Relaxed surfaces of TaIrNi4CuTe2 (C2/m)

Miller indices refer to the conventional cell with roughly a = 20.2 Å, b = 3.8 Å, c = 7.5 Å, beta = 102.0°. A slab's termination, or an adsorbate's site, needn't be the most stable one. Unless it was free, the lattice is the bulk crystal's, which may come from another functional.

A (100) slab (4 Cu, 4 Ir, 16 Ni, 4 Ta and 8 Te atoms), relaxed in r2SCAN:
36
Lattice="3.8097 0 0 0 7.6025 0 0 0 31.7695" pbc="T T F"
Te 1.905 1.588 7.442
Te 1.905 5.482 7.44
Cu 0 3.534 7.655
Ni 0 1.587 9.195
Ni 1.905 3.536 9.214
Ni 0 5.483 9.191
Ni 1.905 7.335 9.184
Ir 1.905 1.633 11.004
Ta 0 3.534 11.006
Ir 1.905 5.437 10.998
Ta 0 7.338 11.005
Ni 0 1.627 12.824
Ni 1.905 3.538 12.823
Ni 0 5.442 12.801
Ni 1.905 7.329 12.794
Te 1.905 1.551 14.521
Te 1.905 5.507 14.511
Cu 0 3.556 14.554
Cu 1.905 1.469 17.215
Te 0 3.474 17.249
Te 0 7.121 17.258
Ni 0 1.487 18.947
Ni 1.905 3.399 18.945
Ni 0 5.299 18.975
Ni 1.905 7.186 18.968
Ta 1.905 1.492 20.763
Ir 0 3.393 20.766
Ta 1.905 5.29 20.765
Ir 0 7.191 20.772
Ni 0 1.49 22.556
Ni 1.905 3.438 22.574
Ni 0 5.293 22.585
Ni 1.905 7.145 22.578
Cu 1.905 1.491 24.114
Te 0 3.438 24.328
Te 0 7.146 24.33
